Relaxed structures: P63/mmc Mg(0001) on P4/mmm FePt(001)

7 cells of Mg(0001) on 8 of FePt(001), with [1-100] along [100]; the film is strained by +0.2% and −0.8% in the plane and +0.3% along its normal. The learned potential PET-MAD placed the film on the substrate, for up to three pairs of terminations. DFT then relaxed up to 6 Å on each side of the interface, with the rest of the substrate held and the rest of the film rigid, and the same atoms of each slab alone.

The interface (Fe32Mg35Pt32), relaxed in r2SCAN+rVV10:
99
Lattice="-5.4544 0 0 -2.7272 -10.9088 0 0 0 40.32" pbc="T T F"
Fe -5.454 -8.182 7.444
Fe -2.727 -8.182 7.444
Fe -5.454 -5.454 7.444
Fe -2.727 -5.454 7.444
Fe -5.454 -2.727 7.444
Fe -2.727 -2.727 7.444
Fe -2.727 0 7.444
Fe 0 0 7.444
Pt -6.818 -9.545 9.299
Pt -4.091 -9.545 9.299
Pt -6.818 -6.818 9.299
Pt -4.091 -6.818 9.299
Pt -4.091 -4.091 9.299
Pt -1.364 -4.091 9.299
Pt -4.091 -1.364 9.299
Pt -1.364 -1.364 9.299
Fe -5.454 -8.182 11.153
Fe -2.727 -8.182 11.153
Fe -5.454 -5.454 11.153
Fe -2.727 -5.454 11.153
Fe -5.454 -2.727 11.153
Fe -2.727 -2.727 11.153
Fe -2.727 0 11.153
Fe 0 0 11.153
Pt -6.818 -9.545 13.008
Pt -4.091 -9.545 13.008
Pt -6.818 -6.818 13.008
Pt -4.091 -6.818 13.008
Pt -4.091 -4.091 13.008
Pt -1.364 -4.091 13.008
Pt -4.091 -1.364 13.008
Pt -1.364 -1.364 13.008
Fe -5.454 -8.182 14.863
Fe -2.727 -8.182 14.863
Fe -5.454 -5.454 14.863
Fe -2.727 -5.454 14.863
Fe -5.454 -2.727 14.863
Fe -2.727 -2.727 14.863
Fe -2.727 0 14.863
Fe 0 0 14.863
Pt -6.817 -9.546 16.714
Pt -4.09 -9.545 16.714
Pt -6.819 -6.82 16.715
Pt -4.09 -6.819 16.718
Pt -4.09 -4.091 16.716
Pt -1.365 -4.091 16.713
Pt -4.09 -1.364 16.718
Pt -1.364 -1.363 16.715
Fe -5.458 -5.452 18.548
Fe -5.457 -2.731 18.548
Fe -5.452 -10.898 18.566
Fe -5.456 -8.178 18.558
Fe -2.725 -8.194 18.565
Fe -2.725 -5.459 18.568
Fe -2.724 -2.725 18.568
Fe -0.001 -0.004 18.557
Pt -6.818 -9.55 20.38
Pt -4.09 -9.542 20.382
Pt -6.813 -6.824 20.371
Pt -4.099 -6.818 20.369
Pt -4.101 -4.092 20.367
Pt -1.358 -4.092 20.373
Pt -4.098 -1.365 20.368
Pt -1.358 -1.36 20.373
Mg -5.467 -5.559 22.309
Mg -5.468 -2.628 22.309
Mg -2.735 -10.57 22.369
Mg -5.462 -8.527 22.37
Mg -2.734 -7.454 22.482
Mg -2.735 -0.736 22.483
Mg -2.738 -4.093 22.571
Mg -6.471 -10.285 25.064
Mg -3.744 -8.821 25.061
Mg -6.446 -7.186 25.065
Mg -3.727 -5.686 25.058
Mg -6.418 -4.098 25.077
Mg -3.727 -2.51 25.06
Mg -0.993 -1.011 25.064
Mg -2.795 -10.34 27.647
Mg -5.522 -8.781 27.647
Mg -2.795 -7.223 27.647
Mg -5.522 -5.665 27.647
Mg -2.795 -4.106 27.647
Mg -5.522 -2.548 27.647
Mg -2.795 -0.989 27.647
Mg -6.438 -10.341 30.247
Mg -3.711 -8.782 30.247
Mg -6.438 -7.224 30.247
Mg -3.711 -5.666 30.247
Mg -6.438 -4.107 30.247
Mg -3.711 -2.549 30.247
Mg -0.984 -0.99 30.247
Mg -2.793 -10.341 32.868
Mg -5.52 -8.783 32.868
Mg -2.793 -7.224 32.868
Mg -5.52 -5.666 32.868
Mg -2.793 -4.107 32.868
Mg -5.52 -2.549 32.868
Mg -2.793 -0.991 32.868

The strained slab of P63/mmc Mg(0001) alone (Mg35), relaxed in r2SCAN+rVV10:
35
Lattice="-5.4544 0 0 -2.7272 -10.9088 0 0 0 24" pbc="T T F"
Mg -2.786 -10.35 6.786
Mg -5.514 -8.792 6.784
Mg -2.788 -7.234 6.783
Mg -5.515 -5.675 6.784
Mg -2.787 -4.117 6.781
Mg -5.514 -2.56 6.785
Mg -2.787 -1 6.784
Mg -6.435 -10.346 9.405
Mg -3.709 -8.786 9.404
Mg -6.436 -7.229 9.402
Mg -3.71 -5.668 9.403
Mg -6.437 -4.112 9.405
Mg -3.709 -2.555 9.402
Mg -0.981 -0.994 9.404
Mg -2.788 -10.349 11.998
Mg -5.515 -8.791 11.998
Mg -2.788 -7.232 11.998
Mg -5.515 -5.674 11.998
Mg -2.788 -4.115 11.998
Mg -5.515 -2.557 11.998
Mg -2.788 -0.999 11.998
Mg -6.431 -10.35 14.598
Mg -3.704 -8.792 14.598
Mg -6.431 -7.233 14.598
Mg -3.704 -5.675 14.598
Mg -6.431 -4.117 14.598
Mg -3.704 -2.558 14.598
Mg -0.977 -1 14.598
Mg -2.786 -10.35 17.219
Mg -5.513 -8.792 17.219
Mg -2.786 -7.234 17.219
Mg -5.513 -5.675 17.219
Mg -2.786 -4.117 17.219
Mg -5.513 -2.558 17.219
Mg -2.786 -1 17.219

The interface (Fe32Mg35Pt32), relaxed in r2SCAN+rVV10:
99
Lattice="-5.4544 0 0 -2.7272 -10.9088 0 0 0 40.32" pbc="T T F"
Pt -6.818 -9.545 7.373
Pt -4.091 -9.545 7.373
Pt -6.818 -6.818 7.373
Pt -4.091 -6.818 7.373
Pt -4.091 -4.091 7.373
Pt -1.364 -4.091 7.373
Pt -4.091 -1.364 7.373
Pt -1.364 -1.364 7.373
Fe -5.454 -8.182 9.227
Fe -2.727 -8.182 9.227
Fe -5.454 -5.454 9.227
Fe -2.727 -5.454 9.227
Fe -5.454 -2.727 9.227
Fe -2.727 -2.727 9.227
Fe -2.727 0 9.227
Fe 0 0 9.227
Pt -6.818 -9.545 11.082
Pt -4.091 -9.545 11.082
Pt -6.818 -6.818 11.082
Pt -4.091 -6.818 11.082
Pt -4.091 -4.091 11.082
Pt -1.364 -4.091 11.082
Pt -4.091 -1.364 11.082
Pt -1.364 -1.364 11.082
Fe -5.454 -8.182 12.937
Fe -2.727 -8.182 12.937
Fe -5.454 -5.454 12.937
Fe -2.727 -5.454 12.937
Fe -5.454 -2.727 12.937
Fe -2.727 -2.727 12.937
Fe -2.727 0 12.937
Fe 0 0 12.937
Pt -6.818 -9.545 14.791
Pt -4.091 -9.545 14.791
Pt -6.818 -6.818 14.791
Pt -4.091 -6.818 14.791
Pt -4.091 -4.091 14.791
Pt -1.364 -4.091 14.791
Pt -4.091 -1.364 14.791
Pt -1.364 -1.364 14.791
Fe -2.75 -8.149 16.648
Fe -2.721 -5.478 16.649
Fe -5.475 -2.727 16.641
Fe -2.707 -2.73 16.644
Fe -2.697 -0.015 16.643
Fe -0.03 -0.011 16.64
Fe -5.434 -8.144 16.651
Fe -5.458 -5.475 16.651
Pt -6.82 -9.543 18.391
Pt -4.091 -4.097 18.429
Pt -4.092 -9.55 18.528
Pt -6.819 -6.804 18.538
Pt -1.361 -4.084 18.507
Pt -4.092 -1.369 18.466
Pt -4.09 -6.828 18.58
Pt -1.36 -1.363 18.598
Fe -8.079 -10.839 20.325
Fe -5.568 -10.847 20.317
Fe -5.553 -8.284 20.319
Fe -2.637 -8.265 20.324
Fe -5.414 -5.4 20.345
Fe -2.769 -5.324 20.334
Fe -5.359 -2.826 20.335
Fe -2.811 -2.755 20.333
Mg -6.856 -9.429 22.514
Mg -6.855 -6.423 22.484
Mg -4.131 -1.489 22.481
Mg -4.12 -7.623 22.551
Mg -4.114 -4.495 22.553
Mg -1.384 -3.313 22.576
Mg -1.391 -0.018 22.606
Mg -5.102 -9.329 25.146
Mg -5.118 -6.197 25.141
Mg -2.382 -1.578 25.141
Mg -7.817 -10.907 25.166
Mg -2.375 -7.811 25.151
Mg -2.383 -4.713 25.159
Mg -5.104 -3.086 25.163
Mg -6.905 -9.351 27.726
Mg -4.177 -7.792 27.726
Mg -6.905 -6.234 27.726
Mg -4.177 -4.676 27.726
Mg -1.45 -3.117 27.726
Mg -4.177 -1.559 27.726
Mg -1.45 0 27.726
Mg -5.093 -9.352 30.326
Mg -2.366 -7.793 30.326
Mg -5.093 -6.235 30.326
Mg -2.366 -4.677 30.326
Mg -5.093 -3.118 30.326
Mg -2.366 -1.56 30.326
Mg -5.093 -0.001 30.326
Mg -6.903 -9.352 32.948
Mg -4.176 -7.794 32.948
Mg -6.903 -6.235 32.948
Mg -4.176 -4.677 32.948
Mg -1.449 -3.119 32.948
Mg -4.176 -1.56 32.948
Mg -1.449 -0.002 32.948
